Relaxed structures from a DFT study of a regular O atom near the interface of amorphous SiO2 on β-Ga2O3(-201)

They can include metastable forms and reference structures, such as a clean host or a free molecule. Learned potentials proposed many of the starting structures, and made any amorphous part.

A reaction's end (Ga60HO156Si33, charge +1), relaxed in r2SCAN:
250
Lattice="10.5862 0 0 0.3246 10.5813 0 0 0 27.0751" pbc="T T T"
Ga 4.148 6.863 0.286
Ga 8.015 0.587 0.386
Ga 10.316 2.838 0.685
O 9.812 1.074 0.859
O 1.499 3.022 0.942
O 3.726 5.173 0.887
O 5.873 7.182 0.915
O 8.082 9.391 0.923
O 8.903 6.498 1.106
O 2.091 0.313 1.205
Ga 6.403 8.845 1.346
O 10.764 8.844 1.283
Ga 2.093 4.674 1.418
O 3.057 7.978 1.405
O 6.989 1.637 1.452
O 4.18 2.382 1.496
O 6.454 4.468 1.464
O 5.157 10.113 1.549
O 9.18 3.839 1.633
O 0.826 5.94 1.602
Ga 4.745 4.078 2.187
Ga 0.178 0.058 2.305
Ga 2.506 2.009 2.308
Ga 7.538 3.216 2.349
Ga 6.665 6.117 2.335
Ga 9.045 8.484 2.334
Ga 5.361 1.198 2.38
Ga 1.459 7.547 2.414
Ga 3.557 9.575 2.442
Ga 9.723 5.456 2.577
O 7.242 7.998 3.007
O 2.813 3.85 3.106
O 0.816 1.566 3.248
O 1.731 9.321 3.333
O 9.563 10.054 3.303
O 5.156 5.656 3.398
O 10.095 7.278 3.417
O 3.506 0.762 3.467
O 5.795 2.882 3.481
O 8.007 5.306 3.486
O 6.403 0.084 3.657
O 8.576 2.263 3.69
O 2.356 6.509 3.736
O 4.579 8.517 3.683
O 0.175 4.384 3.761
Ga 8.064 0.594 4.218
Ga 10.274 2.679 4.232
Ga 1.852 4.846 4.343
Ga 4.087 6.843 4.259
Ga 6.228 9.03 4.296
Ga 1.565 9.417 5.247
Ga 3.436 0.935 5.328
Ga 5.626 3.078 5.307
Ga 7.799 5.228 5.33
Ga 9.96 7.321 5.312
O 1.07 7.748 5.838
O 3.248 9.831 5.84
O 5.126 1.397 5.88
O 7.316 3.546 5.879
O 9.499 5.644 5.905
O 0.073 0.046 6.003
O 6.595 6.422 6.024
O 8.74 8.518 5.982
O 7.912 0.716 6.077
O 2.273 2.167 6.053
O 10.123 2.814 6.091
O 4.426 4.255 6.052
O 3.861 7.015 6.098
O 6.034 9.163 6.105
O 1.704 4.916 6.151
Ga 0.721 1.563 7.102
Ga 8.322 2.456 7.106
Ga 5.063 5.791 7.112
Ga 2.107 6.675 7.124
Ga 7.217 7.923 7.126
Ga 4.257 8.799 7.131
Ga 9.41 10.041 7.06
Ga 6.115 0.359 7.156
Ga 2.918 3.661 7.165
Ga 10.516 4.545 7.156
O 9.525 1.217 8.1
O 3.301 5.41 8.136
O 0.557 6.086 8.145
O 5.459 7.542 8.101
O 2.704 8.209 8.112
O 7.639 9.672 8.092
O 4.874 10.352 8.126
O 6.796 1.876 8.187
O 1.128 3.31 8.174
O 8.965 3.949 8.188
O 10.443 8.941 8.234
O 1.737 0.484 8.31
O 6.118 4.708 8.303
O 8.274 6.809 8.287
O 3.951 2.596 8.377
Ga 7.783 5.152 8.928
Ga 9.955 7.283 8.853
Ga 1.532 9.398 8.875
Ga 3.403 0.934 9.003
Ga 5.619 3.064 8.995
Ga 9.36 1.344 9.953
Ga 3.144 5.529 10.002
Ga 5.276 7.675 9.973
Ga 7.438 9.824 9.972
Ga 0.97 3.425 10.063
O 7.006 8.09 10.399
O 9.17 10.241 10.398
O 4.844 5.964 10.47
O 0.435 1.765 10.582
O 2.655 3.874 10.617
O 9.827 7.313 10.697
O 4.186 8.93 10.676
O 1.324 9.429 10.701
O 5.979 0.381 10.814
O 3.158 1.148 10.805
O 5.625 3.246 10.839
O 7.671 5.205 10.792
O 2.029 6.779 10.754
O 10.367 4.58 10.933
O 8.326 2.293 11.273
Ga 7.983 7.047 11.622
Ga 10.228 9.177 11.621
Ga 0.506 6.185 11.703
Ga 2.7 8.374 11.749
Ga 5.746 4.927 11.829
Ga 1.496 0.706 11.925
Ga 6.431 1.847 11.988
Ga 3.552 2.812 12.04
Ga 8.779 4.142 11.997
Ga 4.67 10.46 11.967
O 8.648 8.662 12.468
O 6.376 6.489 12.632
O 10.385 0.175 12.65
O 2.946 10.005 12.701
O 4.769 1.594 12.8
O 0.702 7.867 12.831
O 1.932 2.315 12.94
O 4.2 4.434 12.853
Ga 9.13 1.413 12.959
O 1.433 5.161 13.017
O 8.975 5.955 12.956
O 3.66 7.284 12.989
O 6.972 3.703 13.166
O 5.707 9.382 13.179
O 7.48 0.752 13.347
O 9.691 3.111 13.36
Ga 3.1 5.702 13.625
Ga 7.483 9.52 13.559
Ga 5.386 7.648 13.72
Ga 0.849 3.549 13.754
Si 8.409 6.58 14.433
Si 0.555 7.896 14.467
O 7.381 7.858 14.539
Si 6.966 3.878 14.828
O 0.856 9.399 14.939
O 1.666 6.875 15.06
O 9.776 7.232 15.05
O 7.778 5.262 15.168
O 4.805 7.246 15.392
O 7.635 2.557 15.502
O 5.474 3.973 15.491
O 0.724 4.208 15.459
O 9.224 0.397 15.602
O 3.128 5.162 15.652
Si 1.49 5.514 15.96
Si 0.456 10.454 16.089
O 1.1 1.169 16.29
Si 8.064 1.271 16.374
O 3.194 2.797 16.427
Si 4.157 4.089 16.404
Si 4.815 8.043 16.755
O 3.87 9.387 16.829
O 6.81 0.359 16.86
O 6.34 8.489 17.152
Si 2.069 2.023 17.3
O 0.925 5.965 17.378
O 0.476 9.564 17.427
O 8.848 1.731 17.7
O 4.465 4.57 17.924
O 4.192 7.142 17.972
Si 6.709 9.815 17.99
O 2.962 1.065 18.22
O 8.002 4.157 18.176
O 1.245 2.967 18.339
Si 3.77 10.125 18.284
O 9.091 6.432 18.682
Si 8.37 2.739 18.848
Si 4.818 5.914 18.797
O 6.416 6.159 18.828
Si 10.714 6.292 18.752
O 5.325 10.161 18.818
Si 0.962 9.222 18.932
O 7.962 9.576 19.002
Si 7.842 5.484 19.097
O 2.554 9.438 19.138
O 0.69 7.681 19.303
O 7.007 2.198 19.553
Si 0.544 3.466 19.725
O 0.485 5.079 19.741
O 9.634 2.859 19.842
O 10.531 10.132 19.827
Si 8.978 9.837 20.245
O 4.221 5.884 20.302
O 7.854 5.006 20.648
O 8.098 0.489 21.111
Si 6.911 1.567 21.052
O 1.281 3.076 21.09
O 5.481 0.861 21.312
O 9.063 8.585 21.278
O 3.314 10.267 21.705
Si 4.315 5.6 21.909
Si 7.243 4.376 22.015
Si 4.097 0.841 22.141
O 3.483 2.312 22.062
O 7.269 2.759 22.079
O 5.679 4.763 22.159
Si 2.281 3.34 22.319
O 2.965 4.798 22.337
O 0.865 8.783 22.493
Si 9.806 8.667 22.718
Si 2.13 9.787 22.766
O 4.381 6.907 22.873
O 1.119 0.606 23.178
O 8.217 4.922 23.189
O 9.316 7.341 23.519
O 9.271 9.998 23.5
O 4.427 0.627 23.715
O 1.465 3.082 23.742
O 6.661 6.732 24.039
O 2.984 9.258 24.032
Si 8.185 6.291 24.051
Si 0.915 1.672 24.347
Si 5.158 7.249 24.283
O 5.49 8.832 24.494
Si 4.356 9.94 24.611
O 9.925 1.603 24.74
Si 8.998 0.239 24.886
H 10.674 4.471 25.626
O 8.497 5.994 25.602
O 4.312 6.758 25.559
O 7.685 0.71 25.674
O 1.667 1.293 25.746
O 9.962 9.715 25.914
O 4.096 10.398 26.146
O 10.707 7.198 26.309
O 1.821 9.26 26.38
O 10.362 4.56 26.54
Si 2.261 0.079 26.649
Si 0.352 8.741 26.698
Si 9.59 6.099 26.752

A reaction's end (Ga60HO156Si33, charge +1), relaxed in r2SCAN:
250
Lattice="10.5862 0 0 0.3246 10.5813 0 0 0 27.0751" pbc="T T T"
Ga 4.189 6.885 0.277
Ga 8.029 0.602 0.366
Ga 10.262 2.976 0.532
H 0.861 6.354 0.561
O 9.807 1.148 0.81
O 3.801 5.176 0.865
O 5.9 7.196 0.934
O 8.105 9.405 0.932
O 1.466 3.005 0.952
O 8.909 6.436 1.131
O 2.065 0.297 1.199
O 10.766 8.841 1.29
O 6.982 1.625 1.445
Ga 2.203 4.58 1.369
O 3.084 7.996 1.413
Ga 6.43 8.863 1.356
O 4.176 2.393 1.498
O 6.499 4.463 1.491
O 1.024 6.012 1.484
O 5.173 10.122 1.545
O 9.217 3.76 1.805
Ga 0.156 0.135 2.246
Ga 4.788 4.075 2.198
Ga 2.492 1.995 2.296
Ga 6.678 6.127 2.345
Ga 9.068 8.493 2.333
Ga 5.36 1.198 2.383
Ga 7.541 3.168 2.37
Ga 3.581 9.59 2.442
Ga 1.504 7.636 2.495
Ga 9.629 5.434 2.613
O 7.272 8.013 3.018
O 2.833 3.86 3.096
O 0.825 1.574 3.268
O 1.755 9.357 3.349
O 9.591 10.064 3.294
O 5.164 5.66 3.399
O 10.155 7.256 3.384
O 3.518 0.769 3.46
O 5.795 2.877 3.489
O 7.982 5.362 3.549
O 6.417 0.086 3.664
O 0.217 4.445 3.72
O 2.378 6.511 3.723
O 4.6 8.523 3.687
O 8.552 2.251 3.754
Ga 8.083 0.569 4.243
Ga 10.265 2.729 4.179
Ga 1.888 4.851 4.346
Ga 4.109 6.852 4.266
Ga 6.248 9.034 4.307
Ga 3.446 0.944 5.326
Ga 5.631 3.084 5.317
Ga 9.973 7.324 5.3
Ga 1.571 9.443 5.257
Ga 7.793 5.245 5.381
O 1.081 7.76 5.821
O 3.259 9.844 5.843
O 5.134 1.402 5.883
O 7.312 3.556 5.899
O 9.511 5.652 5.9
O 0.071 0.056 6.011
O 2.287 2.18 6.047
O 4.429 4.268 6.049
O 6.585 6.44 6.044
O 8.748 8.521 5.966
O 7.913 0.71 6.096
O 10.137 2.839 6.063
O 1.717 4.927 6.147
O 3.863 7.025 6.1
O 6.04 9.172 6.114
Ga 0.725 1.58 7.086
Ga 8.332 2.461 7.104
Ga 10.525 4.55 7.149
Ga 5.059 5.803 7.128
Ga 2.111 6.688 7.123
Ga 7.218 7.936 7.139
Ga 4.262 8.812 7.139
Ga 9.415 10.044 7.069
Ga 6.122 0.367 7.165
Ga 2.925 3.669 7.168
O 9.535 1.234 8.097
O 3.305 5.421 8.139
O 0.563 6.094 8.137
O 5.455 7.554 8.111
O 2.703 8.223 8.108
O 7.647 9.671 8.099
O 4.879 10.363 8.132
O 6.805 1.882 8.194
O 1.135 3.319 8.168
O 8.972 3.96 8.181
O 10.449 8.944 8.232
O 1.74 0.497 8.303
O 6.122 4.715 8.307
O 8.281 6.812 8.282
O 3.959 2.605 8.377
Ga 7.789 5.158 8.932
Ga 9.962 7.286 8.855
Ga 1.535 9.414 8.876
Ga 3.404 0.946 9.004
Ga 5.626 3.07 9
Ga 9.361 1.353 9.953
Ga 3.146 5.536 10.008
Ga 5.278 7.681 9.984
Ga 7.443 9.828 9.981
Ga 0.972 3.431 10.061
O 7.01 8.092 10.398
O 9.177 10.248 10.392
O 4.847 5.968 10.473
O 0.438 1.771 10.579
O 2.657 3.878 10.614
O 2.029 6.787 10.75
O 9.829 7.318 10.697
O 4.186 8.937 10.679
O 1.326 9.437 10.701
O 5.981 0.387 10.816
O 3.159 1.155 10.805
O 5.626 3.251 10.842
O 7.675 5.211 10.792
O 10.369 4.587 10.929
O 8.328 2.3 11.272
Ga 7.985 7.051 11.626
Ga 10.23 9.184 11.623
Ga 0.509 6.19 11.703
Ga 5.745 4.931 11.836
Ga 2.7 8.381 11.752
Ga 1.497 0.713 11.925
Ga 6.431 1.853 11.992
Ga 3.552 2.819 12.043
Ga 8.781 4.147 11.997
Ga 4.67 10.466 11.97
O 8.647 8.671 12.465
O 10.385 0.183 12.648
O 6.375 6.496 12.631
O 2.945 10.012 12.702
O 4.768 1.6 12.802
O 0.701 7.871 12.831
O 1.932 2.321 12.939
O 4.197 4.441 12.855
Ga 9.13 1.419 12.964
O 1.436 5.166 13.015
O 8.973 5.958 12.956
O 3.66 7.289 12.987
O 6.967 3.708 13.164
O 5.708 9.387 13.18
O 7.479 0.757 13.344
O 9.692 3.117 13.357
Ga 3.099 5.71 13.637
Ga 7.484 9.524 13.563
Ga 5.385 7.653 13.721
Ga 0.849 3.555 13.754
Si 8.407 6.581 14.435
Si 0.552 7.898 14.468
O 7.381 7.861 14.539
Si 6.959 3.88 14.828
O 0.847 9.402 14.933
O 1.664 6.877 15.061
O 9.775 7.231 15.051
O 7.772 5.264 15.167
O 4.802 7.243 15.389
O 7.629 2.557 15.496
O 5.465 3.973 15.487
O 0.717 4.213 15.456
O 9.213 0.398 15.599
O 3.122 5.163 15.654
Si 1.483 5.516 15.963
Si 0.447 10.457 16.086
O 1.089 1.173 16.276
Si 8.052 1.27 16.372
O 3.185 2.797 16.425
Si 4.151 4.087 16.406
O 6.796 0.356 16.848
Si 4.808 8.039 16.754
O 3.861 9.382 16.825
O 6.331 8.488 17.152
Si 2.055 2.022 17.294
O 0.911 5.965 17.376
O 0.473 9.565 17.421
O 8.827 1.731 17.7
O 4.465 4.566 17.923
O 4.184 7.135 17.966
Si 6.698 9.817 17.986
O 2.943 1.059 18.212
O 7.958 4.147 18.192
O 1.224 2.963 18.326
Si 3.758 10.121 18.279
O 9.077 6.412 18.69
Si 4.807 5.911 18.801
O 6.404 6.164 18.848
Si 10.7 6.284 18.756
O 5.313 10.165 18.812
Si 8.342 2.729 18.856
Si 0.954 9.218 18.928
O 7.953 9.584 18.995
Si 7.823 5.475 19.118
O 2.546 9.43 19.133
O 0.674 7.678 19.296
O 6.988 2.17 19.564
Si 0.527 3.457 19.719
O 0.48 5.071 19.739
O 9.613 2.859 19.837
O 10.524 10.13 19.819
Si 8.973 9.83 20.24
O 4.198 5.877 20.298
O 7.84 4.996 20.668
O 8.103 0.478 21.118
Si 6.903 1.542 21.068
O 1.263 3.05 21.074
O 5.49 0.809 21.348
O 9.057 8.561 21.251
O 3.314 10.237 21.705
Si 4.287 5.586 21.904
O 3.485 2.297 21.987
Si 7.217 4.361 22.032
Si 4.082 0.826 22.138
O 7.244 2.743 22.088
O 5.652 4.752 22.159
Si 2.274 3.307 22.296
O 2.945 4.772 22.321
O 0.866 8.749 22.458
Si 9.811 8.626 22.688
Si 2.117 9.764 22.753
O 4.332 6.896 22.866
O 1.091 0.572 23.159
O 8.18 4.892 23.223
O 9.348 7.289 23.482
O 9.259 9.943 23.481
O 4.35 0.658 23.733
O 1.487 3.025 23.716
O 6.662 6.801 23.889
Si 8.165 6.3 24.017
O 2.953 9.241 24.036
Si 5.163 7.272 24.234
Si 0.896 1.646 24.329
O 5.473 8.86 24.441
Si 4.32 9.941 24.605
O 9.91 1.537 24.73
Si 8.983 0.181 24.867
O 8.358 6.129 25.609
O 4.381 6.776 25.555
O 7.672 0.659 25.659
O 1.647 1.248 25.73
O 9.916 9.62 25.891
O 4.065 10.346 26.158
O 10.698 7.093 26.423
O 1.782 9.211 26.384
Si 2.222 0.038 26.637
O 10.206 4.521 26.581
Si 9.48 5.951 26.711
Si 0.313 8.685 26.701

A reaction's end (Ga60HO156Si33, charge +1), relaxed in r2SCAN:
250
Lattice="10.5862 0 0 0.3246 10.5813 0 0 0 27.0751" pbc="T T T"
Ga 4.123 6.811 0.303
Ga 7.998 0.589 0.415
Ga 10.38 2.75 0.38
H 8.313 4.107 0.403
Ga 1.784 4.748 0.754
O 9.823 1.04 0.851
O 3.529 5.159 0.903
O 5.855 7.151 0.9
O 8.067 9.382 0.942
O 8.822 3.581 1.041
O 8.989 6.296 0.996
O 2.069 0.353 1.243
O 1.361 3.05 1.241
O 3.067 8.022 1.339
Ga 6.384 8.82 1.341
O 10.755 8.874 1.285
O 6.902 1.585 1.449
O 6.31 4.441 1.446
O 4.101 2.377 1.493
O 5.134 10.094 1.486
O 0.854 6.033 1.663
Ga 4.56 4.078 2.24
Ga 0.205 0.087 2.297
Ga 7.382 3.178 2.35
Ga 6.611 6.077 2.311
Ga 5.284 1.177 2.357
Ga 1.545 7.579 2.396
Ga 9.03 8.588 2.385
Ga 3.556 9.601 2.423
Ga 2.481 2.091 2.455
Ga 9.756 5.622 2.598
O 7.231 7.97 2.993
O 1.739 9.312 3.323
O 9.57 10.12 3.32
O 0.836 1.497 3.384
O 2.989 3.678 3.428
O 8.011 5.21 3.371
O 5.125 5.654 3.393
O 10.012 7.335 3.44
O 3.53 0.727 3.47
O 5.773 2.854 3.477
O 6.395 0.065 3.63
O 8.587 2.302 3.564
O 0.138 4.365 3.61
O 4.578 8.507 3.651
O 2.353 6.528 3.75
Ga 8.029 0.657 4.187
Ga 10.266 2.683 4.207
Ga 1.843 4.827 4.232
Ga 4.077 6.849 4.27
Ga 6.219 9.021 4.289
Ga 1.552 9.433 5.236
Ga 3.427 0.932 5.328
Ga 5.591 3.083 5.294
Ga 7.783 5.217 5.259
Ga 9.938 7.343 5.339
O 7.304 3.542 5.822
O 9.484 5.635 5.825
O 1.053 7.765 5.826
O 3.237 9.826 5.831
O 5.115 1.398 5.873
O 0.061 0.046 6.013
O 7.905 0.749 6.045
O 6.597 6.423 5.976
O 8.717 8.54 5.981
O 2.267 2.146 6.075
O 10.105 2.824 6.055
O 4.434 4.266 6.074
O 1.669 4.915 6.078
O 3.859 7.023 6.1
O 6.019 9.165 6.096
Ga 9.395 10.061 7.05
Ga 0.709 1.566 7.093
Ga 8.302 2.473 7.084
Ga 2.896 3.671 7.127
Ga 10.511 4.551 7.105
Ga 5.062 5.794 7.101
Ga 2.092 6.669 7.086
Ga 7.203 7.928 7.109
Ga 4.241 8.802 7.129
Ga 6.097 0.37 7.151
O 9.507 1.235 8.085
O 8.954 3.967 8.145
O 3.271 5.412 8.112
O 0.53 6.095 8.096
O 5.459 7.54 8.086
O 2.688 8.203 8.099
O 7.627 9.694 8.078
O 4.857 10.358 8.118
O 6.78 1.895 8.167
O 1.107 3.32 8.15
O 10.425 8.951 8.227
O 1.718 0.487 8.312
O 6.115 4.719 8.293
O 8.268 6.814 8.259
O 3.932 2.61 8.367
Ga 9.946 7.288 8.839
Ga 7.782 5.16 8.912
Ga 1.52 9.395 8.862
Ga 3.385 0.948 8.988
Ga 5.6 3.077 8.981
Ga 9.354 1.346 9.941
Ga 0.961 3.428 10.041
Ga 3.128 5.53 9.978
Ga 5.274 7.671 9.963
Ga 7.434 9.827 9.961
O 7.006 8.088 10.379
O 9.166 10.244 10.387
O 4.831 5.96 10.451
O 0.428 1.769 10.57
O 2.644 3.876 10.605
O 2.02 6.778 10.741
O 9.823 7.312 10.682
O 4.185 8.926 10.666
O 1.319 9.427 10.69
O 5.978 0.381 10.809
O 3.153 1.151 10.794
O 5.62 3.248 10.829
O 7.668 5.206 10.776
O 10.36 4.581 10.918
O 8.321 2.294 11.265
Ga 7.979 7.046 11.609
Ga 10.226 9.178 11.611
Ga 0.499 6.183 11.693
Ga 2.697 8.373 11.736
Ga 5.735 4.929 11.814
Ga 1.493 0.705 11.911
Ga 6.428 1.849 11.983
Ga 3.546 2.811 12.026
Ga 8.775 4.141 11.986
Ga 4.668 10.46 11.955
O 8.643 8.662 12.453
O 10.384 0.173 12.642
O 6.367 6.489 12.613
O 2.943 10.004 12.687
O 4.765 1.594 12.79
O 4.196 4.431 12.845
O 0.7 7.866 12.824
O 1.929 2.312 12.93
O 8.973 5.955 12.942
Ga 9.129 1.412 12.952
O 1.428 5.158 13.006
O 3.656 7.283 12.979
O 6.975 3.696 13.166
O 5.704 9.379 13.17
O 7.48 0.751 13.343
O 9.691 3.111 13.35
Ga 7.48 9.518 13.547
Ga 3.094 5.7 13.614
Ga 0.848 3.547 13.746
Ga 5.383 7.645 13.71
Si 8.415 6.578 14.423
Si 0.562 7.89 14.461
O 7.38 7.851 14.523
Si 6.983 3.872 14.829
O 0.874 9.386 14.946
O 9.779 7.233 15.042
O 1.669 6.86 15.051
O 7.795 5.258 15.161
O 4.801 7.246 15.385
O 7.654 2.553 15.513
O 5.496 3.98 15.503
O 0.737 4.2 15.455
O 9.249 0.394 15.601
O 3.142 5.159 15.655
Si 1.504 5.504 15.96
Si 0.479 10.447 16.094
O 1.132 1.156 16.29
Si 8.097 1.268 16.383
O 3.227 2.789 16.414
Si 4.174 4.092 16.41
Si 4.824 8.038 16.75
O 3.874 9.378 16.837
O 6.845 0.357 16.879
O 6.353 8.488 17.123
Si 2.107 2.014 17.291
O 0.953 5.957 17.382
O 0.495 9.567 17.44
O 8.905 1.717 17.701
O 4.465 4.569 17.938
O 4.223 7.141 17.983
Si 6.731 9.796 17.984
O 3.004 1.066 18.216
O 8.115 4.153 18.153
O 1.29 2.97 18.323
Si 3.79 10.12 18.29
O 9.133 6.443 18.693
Si 8.452 2.738 18.848
Si 4.854 5.912 18.803
O 6.458 6.128 18.774
Si 10.755 6.286 18.763
O 5.348 10.135 18.819
Si 0.977 9.224 18.947
O 7.978 9.519 18.994
Si 7.889 5.475 19.066
O 2.567 9.458 19.155
O 0.734 7.676 19.313
O 7.066 2.226 19.529
Si 0.619 3.457 19.727
O 0.528 5.07 19.752
O 10.522 10.111 19.842
O 9.712 2.836 19.858
O 4.303 5.915 20.332
Si 8.969 9.805 20.252
O 7.87 4.982 20.609
Si 6.903 1.585 21.017
O 8.031 0.447 21.092
O 1.43 3.057 21.054
O 5.414 0.982 21.224
O 9.064 8.577 21.315
O 3.239 10.363 21.741
Si 4.384 5.607 21.939
Si 7.281 4.364 21.986
O 7.319 2.746 22.061
Si 4.116 0.843 22.177
O 5.717 4.722 22.163
O 3.509 2.312 22.359
Si 2.31 3.37 22.37
O 3.012 4.826 22.351
O 0.842 8.849 22.553
Si 9.782 8.704 22.766
Si 2.133 9.81 22.848
O 4.544 6.88 22.945
O 8.25 4.959 23.126
O 1.185 0.587 23.451
O 9.241 10.066 23.496
O 4.645 0.395 23.637
O 9.289 7.399 23.598
O 1.381 3.148 23.723
O 3.061 9.164 24.003
Si 8.273 6.229 24.119
O 6.744 6.644 24.344
Si 0.865 1.789 24.438
Si 5.212 7.143 24.432
Si 4.383 9.879 24.648
O 9.871 1.647 24.816
O 5.458 8.714 24.829
Si 8.948 0.257 24.911
O 8.812 5.713 25.547
O 4.265 6.553 25.592
O 7.644 0.738 25.707
O 1.54 1.565 25.938
O 9.861 9.675 25.905
O 3.673 0.024 26.053
O 0.253 7.242 26.303
O 1.743 9.46 26.322
Si 2.206 0.243 26.678
O 0.242 4.595 26.659
Si 9.878 5.988 26.709
Si 0.339 8.799 26.7
